Relaxed structures from a DFT study of an O vacancy in a stack of orthorhombic Hf0.5Zr0.5O2 between TiN(111) electrodes with 5.6 more O per nm²

They can include metastable forms and reference structures, such as a clean host or a free molecule. Learned potentials proposed many of the starting structures, and made any amorphous part.

A periodic cell (Hf36N60O161Ti80Zr36, net moment 0.8 μB), relaxed in HSE06:
373
Lattice="15.1531 0 0 0 10.5307 0 -0.4786 1.3889 25.1728" pbc="T T T"
Ti 10.676 2.46 0.031
Ti 10.772 7.766 0.033
Ti 12.26 10.429 0.023
Ti 7.685 2.414 0.081
Ti 1.724 2.507 0.077
Ti 3.223 5.067 0.079
Ti 9.22 5.066 0.054
Ti 12.317 5.185 0.069
Ti 7.707 7.699 0.059
Ti 1.703 7.785 0.088
Ti 3.197 10.322 0.063
Ti 9.236 10.344 0.076
N 1.678 0.737 1.125
N 10.749 0.748 1.144
N 4.714 0.764 1.131
N 13.767 0.846 1.085
N 0.194 3.446 1.095
N 6.196 3.412 1.126
N 12.252 3.44 1.052
N 1.67 6.005 1.117
N 4.714 6.047 1.147
N 10.774 5.991 1.099
N 0.137 8.694 1.083
N 6.207 8.678 1.122
N 12.289 8.695 1.096
N 7.751 0.724 1.175
N 9.187 3.338 1.183
N 3.189 3.388 1.203
N 7.757 5.993 1.156
N 13.782 6.077 1.184
N 9.222 8.607 1.158
N 3.167 8.651 1.2
Ti 6.261 1.607 2.334
Ti 9.247 1.637 2.307
Ti 0.156 1.663 2.281
Ti 3.181 1.676 2.279
Ti 12.273 1.715 2.261
Ti 1.7 4.316 2.318
Ti 7.678 4.315 2.319
Ti 10.729 4.293 2.273
Ti 13.826 4.306 2.255
Ti 0.152 6.923 2.31
Ti 6.266 6.882 2.324
Ti 9.259 6.9 2.295
Ti 3.224 6.958 2.296
Ti 12.279 6.974 2.285
Ti 4.675 9.462 2.343
Ti 1.714 9.583 2.332
Ti 7.697 9.584 2.334
Ti 10.749 9.57 2.272
Ti 13.803 9.585 2.251
Ti 4.696 4.203 2.365
N 1.672 2.544 3.531
N 10.761 2.518 3.536
N 13.787 2.558 3.508
N 0.16 5.174 3.53
N 12.274 5.177 3.521
N 1.664 7.805 3.529
N 10.768 7.785 3.534
N 13.79 7.823 3.521
N 0.157 10.44 3.521
N 12.285 10.451 3.511
N 4.708 2.518 3.569
N 7.722 2.502 3.57
N 6.2 5.131 3.574
N 9.217 5.146 3.562
N 3.193 5.162 3.555
N 4.71 7.786 3.579
N 7.727 7.768 3.566
N 3.191 10.425 3.553
N 6.201 10.394 3.569
N 9.223 10.403 3.561
Ti 10.754 0.749 4.785
Ti 1.627 0.785 4.793
Ti 4.678 0.77 4.771
Ti 13.799 0.778 4.765
Ti 0.133 3.416 4.775
Ti 3.188 3.379 4.838
Ti 6.242 3.36 4.85
Ti 9.275 3.392 4.788
Ti 12.293 3.409 4.773
Ti 1.635 6.047 4.801
Ti 4.681 6.034 4.768
Ti 10.75 6.012 4.787
Ti 13.801 6.039 4.788
Ti 3.178 8.643 4.84
Ti 6.235 8.627 4.85
Ti 9.271 8.643 4.786
Ti 0.12 8.689 4.779
Ti 12.297 8.676 4.779
Ti 7.7 0.707 4.858
Ti 7.698 5.98 4.85
N 0.151 1.687 5.944
N 3.169 1.674 5.92
N 12.264 1.7 5.924
N 1.671 4.327 5.94
N 10.763 4.316 5.9
N 13.775 4.317 5.946
N 3.183 6.942 5.928
N 0.161 6.957 5.948
N 12.267 6.964 5.932
N 1.67 9.594 5.945
N 10.761 9.583 5.895
N 13.775 9.589 5.94
N 6.183 1.594 6.011
N 9.248 1.63 5.966
N 7.759 4.237 6.014
N 4.699 4.277 5.979
N 6.189 6.854 6.011
N 9.251 6.893 5.967
N 4.697 9.546 5.972
N 7.761 9.502 6.014
Ti 1.704 2.581 7.006
Ti 10.756 2.605 7.002
Ti 13.795 2.572 7.027
Ti 0.151 5.199 7.044
Ti 3.18 5.234 7.019
Ti 12.217 5.208 6.987
Ti 1.708 7.84 7.015
Ti 13.805 7.842 7.029
Ti 10.761 7.876 7.005
Ti 0.151 10.467 7.038
Ti 3.193 10.503 7.018
Ti 12.226 10.478 6.983
Ti 4.669 2.506 7.107
Ti 7.725 2.462 7.072
Ti 6.193 5.068 7.113
Ti 9.272 5.148 7.097
Ti 7.732 7.735 7.072
Ti 4.688 7.784 7.105
Ti 6.195 10.339 7.107
Ti 9.277 10.409 7.1
O 1.626 0.868 8.314
O 10.758 0.857 8.256
O 3.176 3.489 8.271
O 12.31 3.499 8.301
O 1.629 6.129 8.319
O 10.754 6.137 8.268
O 3.173 8.759 8.271
O 12.318 8.777 8.28
O 4.557 0.622 8.529
O 7.529 0.581 8.517
O 13.989 0.771 8.52
O 6.367 3.196 8.509
O 9.36 3.249 8.513
O -0.046 3.398 8.517
O 7.523 5.837 8.508
O 4.553 5.885 8.526
O 13.997 6.034 8.53
O 6.378 8.473 8.523
O 9.362 8.505 8.508
O -0.052 8.669 8.533
Hf 0.47 1.753 9.775
Hf 13.456 4.391 9.77
Hf 0.466 7.015 9.784
Hf 13.459 9.649 9.761
Hf 5.875 1.528 9.885
Hf 8.039 4.163 9.871
Hf 5.863 6.785 9.885
Hf 8.02 9.428 9.854
Hf 10.615 1.916 10.002
Hf 3.299 4.553 10.023
Hf 10.585 7.168 10.025
Hf 3.304 9.818 10.024
O 12.078 5.761 10.625
O 12.088 11.053 10.633
O 1.838 3.154 10.654
O 9.247 5.721 10.726
O 1.837 8.421 10.661
O 4.607 3.111 10.787
O 4.614 8.386 10.792
O 12.018 8.498 10.816
O 9.304 11.041 10.758
O 1.907 0.606 10.867
O 7.245 2.539 10.918
O 12.019 3.227 10.851
O 6.635 5.143 10.893
O 1.9 5.87 10.867
O 7.24 7.785 10.925
O 6.682 10.437 10.932
O 14.505 3.162 11.124
O 14.567 5.798 11.148
O 14.499 8.42 11.138
O 14.575 11.053 11.129
O 9.492 3.28 11.249
O 9.444 8.614 11.189
O 4.437 0.651 11.253
O 4.424 5.923 11.254
Zr 13.04 1.895 12.148
Zr 3.071 2.106 12.093
Zr 10.858 4.682 12.092
Zr 3.076 7.373 12.096
Zr 10.852 10.001 12.063
Zr 0.898 4.541 12.176
Zr 13.036 7.191 12.165
Zr 0.902 9.808 12.175
O 10.666 6.794 12.255
Zr 8.456 1.679 12.412
Zr 5.441 4.329 12.426
Zr 8.471 7.003 12.419
Zr 5.439 9.61 12.443
O 1.649 3.057 13.436
O 6.865 3.126 13.444
O 11.828 3.193 13.396
O 12.383 5.639 13.389
O 2.111 5.841 13.432
O 7.07 5.773 13.412
O 1.652 8.328 13.448
O 6.89 8.397 13.429
O 11.906 8.527 13.412
O 7.024 11.027 13.448
O 12.287 10.972 13.421
O 2.095 11.102 13.441
O 4.317 2.669 13.681
O 9.639 5.21 13.739
O 4.332 7.94 13.682
O 9.596 10.54 13.653
O 14.188 2.435 13.868
O -0.202 5.057 13.911
O 14.199 7.691 13.87
O -0.243 10.343 13.878
O 9.215 2.577 14.063
O 4.697 5.245 14.085
O 9.209 7.871 14.108
O 4.676 10.514 14.1
Hf 10.902 1.594 14.617
Hf 10.931 6.868 14.582
Hf 0.709 1.559 14.708
Hf 5.818 1.636 14.733
Hf 3.012 4.238 14.673
Hf 8.09 4.247 14.715
Hf 13.248 4.18 14.668
Hf 0.722 6.817 14.704
Hf 5.84 6.891 14.721
Hf 3.007 9.5 14.679
Hf 8.088 9.532 14.726
Hf 13.246 9.474 14.702
O 11.857 2.943 15.91
O 12.166 5.579 15.872
O 11.869 8.204 15.906
O 12.167 10.845 15.933
O 1.773 2.918 15.954
O 6.791 2.997 16.002
O 2.079 5.579 15.984
O 7.112 5.627 15.968
O 1.761 8.198 15.977
O 6.801 8.268 15.989
O 2.051 10.831 15.986
O 7.107 10.901 15.984
O 9.807 6.35 16.338
O 14.82 1.035 16.443
O 9.791 1.068 16.364
O 4.129 3.709 16.398
O 14.225 3.682 16.435
O -0.299 6.298 16.441
O 14.262 8.94 16.444
O 4.12 8.971 16.411
O 4.754 1.127 16.502
O 9.151 3.735 16.456
O 4.763 6.401 16.483
O 9.15 9.024 16.48
Zr 8.19 1.968 17.248
Zr 13.193 1.954 17.224
Zr 10.807 4.61 17.178
Zr 8.213 7.225 17.247
Zr 13.229 7.194 17.222
Zr 10.804 9.863 17.235
Zr 3.113 1.984 17.292
Zr 0.671 4.592 17.3
Zr 5.731 4.615 17.269
Zr 3.108 7.224 17.284
Zr 0.702 9.861 17.302
Zr 5.734 9.871 17.259
O 12.167 5.886 18.446
O 11.836 3.267 18.472
O 7.104 5.931 18.518
O 11.847 8.515 18.47
O 7.127 11.186 18.531
O 12.167 11.174 18.531
O 1.754 3.314 18.585
O 6.796 3.305 18.575
O 1.976 5.932 18.566
O 1.766 8.582 18.593
O 6.777 8.562 18.571
O 2.05 11.214 18.582
O 14.283 2.639 18.898
O 9.751 5.235 18.87
O 14.247 7.857 18.933
O 4.138 2.63 19.019
O 9.19 2.583 18.967
O 4.659 5.254 18.956
O 4.131 7.882 19.014
O 9.186 7.859 18.961
O -0.341 10.503 19.015
O 4.707 10.508 18.977
O 9.781 10.479 18.965
Hf 13.161 4.335 19.693
Hf 10.86 6.932 19.747
Hf 0.689 1.713 19.823
Hf 5.803 1.702 19.774
Hf 10.83 1.698 19.785
Hf 8.188 4.327 19.808
Hf 0.683 6.993 19.804
Hf 5.796 6.96 19.772
Hf 3.125 9.598 19.848
Hf 8.149 9.571 19.804
Hf 13.142 9.556 19.774
Hf 3.066 4.334 19.861
O 12.117 5.616 20.942
O 11.848 2.998 21.047
O 11.8 8.288 21.025
O 7.069 5.608 21.075
O 7.08 10.886 21.088
O 12.177 10.952 21.137
O 1.71 3.011 21.172
O 6.771 3.005 21.176
O 2.049 5.682 21.185
O 6.792 8.244 21.179
O 1.681 8.293 21.215
O 2.095 10.911 21.176
O 14.22 3.663 21.318
O 9.668 6.272 21.316
O 9.224 3.641 21.447
O 4.699 6.307 21.399
O 14.728 6.336 21.353
O 14.168 8.979 21.414
O 4.714 11.584 21.411
O 9.708 11.55 21.408
O 4.118 3.672 21.548
O 9.192 8.912 21.477
O -0.33 11.578 21.517
O 4.129 8.909 21.554
Zr 10.794 9.853 22.228
Zr 3.142 1.971 22.265
Zr 8.177 1.953 22.252
Zr 13.272 2.111 22.341
Zr 10.822 4.71 22.321
Zr 8.18 7.146 22.279
Zr 3.141 7.165 22.311
Zr 0.581 9.84 22.276
Zr 5.675 4.732 22.417
Zr 0.429 4.753 22.366
Zr 5.668 9.985 22.427
Zr 13.232 7.298 22.545
O 11.685 6.31 23.343
O 14.069 5.538 23.601
O 11.91 8.868 23.647
O 11.86 3.233 23.722
O 7.003 5.875 23.726
O -0.286 3.071 23.817
O 9.581 5.27 23.84
O 4.229 5.714 23.838
O -0.222 8.413 23.805
O 4.232 10.957 23.845
O 7.136 11.049 23.77
O 5.744 3.215 23.888
O 1.463 5.661 23.921
O 5.732 8.493 23.905
O 1.243 10.885 23.933
O 13.34 11.231 23.887
O 8.66 2.822 24.013
O 2.752 2.944 24.007
O 2.743 8.243 24.003
O 8.718 8.154 23.986
O 10.224 10.884 23.979
Ti 13.383 4.009 25.075
Ti -0.382 6.641 25.112
Ti 5.711 6.652 25.143
Ti 13.308 9.133 25.088
Ti -0.318 11.875 25.137
Ti 5.738 11.904 25.137
Ti 4.195 3.995 25.166
Ti 4.173 9.266 25.169

A periodic cell (Hf36N60O161Ti80Zr36, net moment 0.7 μB), relaxed in HSE06:
373
Lattice="15.1531 0 0 0 10.5307 0 -0.4786 1.3889 25.1728" pbc="T T T"
Ti 10.677 2.459 0.033
Ti 10.772 7.768 0.036
Ti 4.649 7.879 -0.002
Ti 12.261 10.434 0.021
Ti 7.685 2.415 0.08
Ti 1.729 2.513 0.078
Ti 3.222 5.064 0.079
Ti 9.216 5.065 0.055
Ti 12.316 5.187 0.068
Ti 7.706 7.698 0.058
Ti 1.703 7.789 0.088
Ti 3.199 10.32 0.063
Ti 9.231 10.345 0.077
N 12.254 3.44 1.05
N 1.679 0.738 1.125
N 10.745 0.748 1.146
N 4.712 0.766 1.131
N 13.764 0.843 1.086
N 0.196 3.448 1.097
N 6.196 3.413 1.126
N 1.672 6.007 1.117
N 4.713 6.049 1.146
N 10.772 5.992 1.099
N 0.136 8.695 1.085
N 6.206 8.679 1.123
N 12.289 8.697 1.096
N 7.75 0.725 1.176
N 9.187 3.338 1.183
N 3.188 3.388 1.205
N 7.757 5.994 1.159
N 13.781 6.078 1.183
N 9.221 8.607 1.159
N 3.165 8.651 1.202
Ti 6.261 1.605 2.333
Ti 9.242 1.639 2.31
Ti 0.149 1.666 2.276
Ti 3.182 1.68 2.284
Ti 12.273 1.715 2.261
Ti 1.702 4.315 2.319
Ti 7.68 4.316 2.321
Ti 10.729 4.293 2.271
Ti 13.825 4.309 2.257
Ti 0.149 6.924 2.308
Ti 6.267 6.881 2.325
Ti 9.256 6.901 2.297
Ti 3.226 6.962 2.301
Ti 12.279 6.974 2.284
Ti 4.669 9.466 2.342
Ti 1.715 9.58 2.333
Ti 7.699 9.584 2.335
Ti 10.75 9.57 2.27
Ti 13.802 9.586 2.253
Ti 4.69 4.206 2.363
N 1.671 2.544 3.531
N 10.76 2.518 3.536
N 13.787 2.559 3.509
N 0.16 5.175 3.53
N 12.274 5.178 3.521
N 1.664 7.806 3.53
N 10.767 7.785 3.534
N 13.79 7.823 3.522
N 0.156 10.442 3.52
N 12.284 10.452 3.513
N 4.707 2.519 3.569
N 7.721 2.502 3.571
N 6.2 5.132 3.574
N 9.217 5.146 3.563
N 3.192 5.164 3.556
N 4.71 7.787 3.579
N 7.727 7.769 3.568
N 3.19 10.427 3.554
N 6.2 10.395 3.57
N 9.222 10.403 3.562
Ti 10.754 0.748 4.782
Ti 1.625 0.785 4.791
Ti 4.679 0.769 4.777
Ti 13.799 0.779 4.766
Ti 0.136 3.416 4.775
Ti 3.189 3.382 4.84
Ti 6.243 3.359 4.846
Ti 9.277 3.395 4.789
Ti 12.291 3.409 4.773
Ti 1.633 6.046 4.8
Ti 4.683 6.032 4.774
Ti 10.75 6.011 4.785
Ti 13.801 6.041 4.789
Ti 3.178 8.646 4.842
Ti 6.234 8.625 4.846
Ti 9.272 8.645 4.788
Ti 0.123 8.69 4.781
Ti 12.295 8.675 4.779
Ti 7.698 0.71 4.861
Ti 7.697 5.983 4.854
N 0.15 1.688 5.945
N 3.168 1.676 5.92
N 12.262 1.7 5.925
N 1.67 4.329 5.94
N 10.764 4.317 5.899
N 13.776 4.318 5.946
N 3.181 6.944 5.929
N 0.161 6.957 5.949
N 12.265 6.965 5.933
N 1.669 9.596 5.944
N 10.762 9.583 5.895
N 13.775 9.589 5.941
N 6.18 1.597 6.012
N 9.248 1.632 5.967
N 7.758 4.236 6.015
N 4.7 4.277 5.98
N 6.186 6.857 6.012
N 9.252 6.894 5.968
N 4.698 9.546 5.973
N 7.759 9.501 6.014
Ti 1.702 2.583 7.006
Ti 10.755 2.606 7.002
Ti 13.795 2.573 7.028
Ti 0.152 5.199 7.045
Ti 3.179 5.234 7.019
Ti 12.216 5.208 6.987
Ti 1.706 7.842 7.015
Ti 13.805 7.843 7.029
Ti 10.761 7.877 7.006
Ti 0.152 10.468 7.038
Ti 3.191 10.503 7.018
Ti 12.224 10.478 6.982
Ti 4.669 2.51 7.107
Ti 7.722 2.46 7.073
Ti 6.193 5.071 7.112
Ti 9.272 5.147 7.098
Ti 7.73 7.732 7.074
Ti 4.689 7.787 7.105
Ti 6.196 10.342 7.105
Ti 9.278 10.409 7.101
O 1.626 0.869 8.314
O 10.758 0.857 8.257
O 3.175 3.49 8.272
O 12.31 3.5 8.301
O 1.629 6.13 8.321
O 10.755 6.138 8.269
O 3.174 8.759 8.272
O 12.319 8.777 8.28
O 4.558 0.623 8.529
O 7.53 0.582 8.517
O 13.989 0.772 8.521
O 6.368 3.198 8.511
O 9.361 3.25 8.515
O -0.046 3.4 8.518
O 7.523 5.838 8.508
O 4.554 5.886 8.526
O 13.998 6.036 8.531
O 6.379 8.474 8.524
O 9.364 8.506 8.509
O -0.051 8.67 8.534
Hf 0.469 1.755 9.775
Hf 13.456 4.393 9.771
Hf 0.466 7.016 9.783
Hf 13.459 9.65 9.762
Hf 5.873 1.529 9.886
Hf 8.039 4.164 9.871
Hf 5.862 6.786 9.886
Hf 8.02 9.428 9.853
Hf 10.614 1.918 10.002
Hf 3.298 4.555 10.023
Hf 10.584 7.169 10.024
Hf 3.304 9.82 10.024
O 12.078 5.762 10.626
O 12.088 11.055 10.635
O 1.837 3.156 10.655
O 9.246 5.723 10.727
O 1.837 8.423 10.662
O 4.605 3.113 10.788
O 4.614 8.388 10.793
O 12.017 8.5 10.817
O 9.303 11.042 10.759
O 1.906 0.608 10.867
O 7.245 2.54 10.919
O 12.018 3.228 10.851
O 6.635 5.145 10.893
O 1.9 5.872 10.868
O 7.239 7.786 10.925
O 6.681 10.438 10.932
O 14.504 3.164 11.125
O 14.566 5.799 11.148
O 14.498 8.421 11.139
O 14.574 11.054 11.13
O 9.443 8.615 11.19
O 4.436 0.652 11.253
O 9.491 3.281 11.25
O 4.423 5.924 11.254
Zr 13.039 1.896 12.148
Zr 3.07 2.107 12.093
Zr 10.857 4.683 12.092
Zr 3.075 7.374 12.097
Zr 10.852 10.002 12.063
Zr 0.898 4.542 12.177
Zr 13.035 7.192 12.165
Zr 0.901 9.81 12.175
O 10.665 6.795 12.256
Zr 8.456 1.68 12.412
Zr 5.441 4.33 12.427
Zr 8.47 7.005 12.42
Zr 5.439 9.611 12.443
O 1.648 3.058 13.437
O 6.864 3.127 13.444
O 11.827 3.194 13.397
O 12.382 5.64 13.39
O 2.111 5.842 13.433
O 7.07 5.774 13.412
O 1.651 8.329 13.449
O 6.889 8.398 13.43
O 11.905 8.528 13.413
O 7.024 11.028 13.448
O 12.286 10.973 13.422
O 2.094 11.103 13.442
O 4.316 2.67 13.682
O 9.639 5.21 13.741
O 4.331 7.941 13.683
O 9.595 10.54 13.654
O 14.188 2.436 13.869
O -0.202 5.058 13.912
O 14.199 7.692 13.87
O -0.244 10.344 13.879
O 9.214 2.578 14.065
O 4.697 5.246 14.085
O 9.208 7.871 14.109
O 4.675 10.515 14.1
Hf 10.902 1.595 14.617
Hf 10.93 6.868 14.582
Hf 0.709 1.56 14.708
Hf 5.817 1.637 14.733
Hf 3.011 4.239 14.674
Hf 8.089 4.248 14.716
Hf 13.247 4.181 14.669
Hf 0.722 6.818 14.704
Hf 5.839 6.892 14.721
Hf 3.007 9.501 14.679
Hf 8.088 9.533 14.727
Hf 13.246 9.474 14.702
O 11.857 2.944 15.91
O 12.165 5.58 15.873
O 11.868 8.204 15.908
O 12.166 10.846 15.934
O 1.773 2.919 15.953
O 6.79 2.999 16.002
O 2.079 5.58 15.984
O 7.111 5.628 15.968
O 1.76 8.2 15.977
O 6.801 8.269 15.989
O 2.051 10.832 15.987
O 7.107 10.903 15.985
O 9.806 6.351 16.339
O 14.82 1.035 16.443
O 9.79 1.069 16.365
O 4.128 3.71 16.399
O 14.225 3.682 16.436
O -0.3 6.299 16.441
O 14.262 8.941 16.444
O 4.119 8.972 16.411
O 4.753 1.128 16.502
O 9.149 3.736 16.458
O 4.763 6.402 16.483
O 9.149 9.025 16.481
Zr 8.19 1.969 17.248
Zr 13.191 1.954 17.224
Zr 10.806 4.611 17.178
Zr 8.212 7.226 17.248
Zr 13.228 7.195 17.223
Zr 10.804 9.864 17.236
Zr 3.112 1.985 17.292
Zr 0.67 4.594 17.301
Zr 5.731 4.616 17.27
Zr 3.108 7.225 17.284
Zr 0.702 9.862 17.303
Zr 5.734 9.872 17.26
O 12.166 5.886 18.447
O 11.835 3.267 18.472
O 7.104 5.932 18.518
O 11.846 8.515 18.471
O 7.126 11.187 18.531
O 12.166 11.174 18.531
O 1.753 3.315 18.584
O 6.795 3.305 18.575
O 1.976 5.933 18.566
O 1.766 8.583 18.594
O 6.776 8.562 18.57
O 2.049 11.215 18.582
O 14.282 2.64 18.898
O 9.751 5.235 18.871
O 14.246 7.858 18.934
O 4.137 2.631 19.02
O 9.189 2.583 18.968
O 4.659 5.254 18.957
O 4.13 7.883 19.015
O 9.185 7.859 18.962
O -0.341 10.504 19.015
O 4.706 10.509 18.977
O 9.78 10.48 18.965
Hf 13.159 4.334 19.694
Hf 10.859 6.932 19.748
Hf 0.688 1.714 19.823
Hf 5.802 1.703 19.775
Hf 10.829 1.698 19.786
Hf 8.187 4.327 19.808
Hf 0.683 6.994 19.803
Hf 5.796 6.961 19.772
Hf 3.124 9.599 19.849
Hf 8.148 9.572 19.805
Hf 13.141 9.556 19.776
Hf 3.065 4.335 19.86
O 12.116 5.615 20.942
O 11.849 2.998 21.046
O 11.801 8.287 21.026
O 7.069 5.608 21.074
O 7.079 10.887 21.088
O 12.175 10.951 21.137
O 1.709 3.012 21.171
O 6.77 3.006 21.176
O 2.047 5.684 21.184
O 6.792 8.245 21.178
O 1.681 8.295 21.214
O 2.094 10.913 21.176
O 14.22 3.664 21.319
O 9.669 6.273 21.318
O 9.224 3.642 21.447
O 4.7 6.309 21.401
O 14.729 6.338 21.352
O 14.169 8.98 21.415
O 4.714 11.587 21.412
O 9.707 11.551 21.409
O 4.116 3.675 21.548
O 9.193 8.914 21.477
O -0.33 11.579 21.517
O 4.128 8.911 21.554
Zr 10.794 9.853 22.23
Zr 3.14 1.973 22.265
Zr 8.177 1.954 22.252
Zr 13.272 2.112 22.344
Zr 10.822 4.709 22.323
Zr 8.18 7.147 22.28
Zr 3.141 7.167 22.311
Zr 0.58 9.841 22.276
Zr 5.676 4.732 22.417
Zr 0.428 4.754 22.365
Zr 5.667 9.988 22.428
Zr 13.233 7.299 22.546
O 11.687 6.31 23.343
O 14.07 5.54 23.599
O 11.909 8.866 23.649
O 11.856 3.23 23.722
O 7.003 5.876 23.726
O -0.292 3.071 23.82
O 9.582 5.269 23.842
O 4.229 5.716 23.841
O -0.224 8.414 23.807
O 4.23 10.958 23.846
O 7.136 11.05 23.769
O 5.743 3.217 23.888
O 1.463 5.662 23.92
O 5.73 8.494 23.906
O 1.242 10.886 23.934
O 13.341 11.228 23.886
O 8.66 2.822 24.013
O 2.752 2.945 24.007
O 2.743 8.243 24.003
O 8.717 8.154 23.986
O 10.223 10.884 23.981
Ti 13.384 4.005 25.079
Ti -0.381 6.637 25.113
Ti 5.714 6.656 25.143
Ti 13.306 9.138 25.089
Ti -0.321 11.874 25.139
Ti 5.739 11.906 25.139
Ti 4.193 3.998 25.167
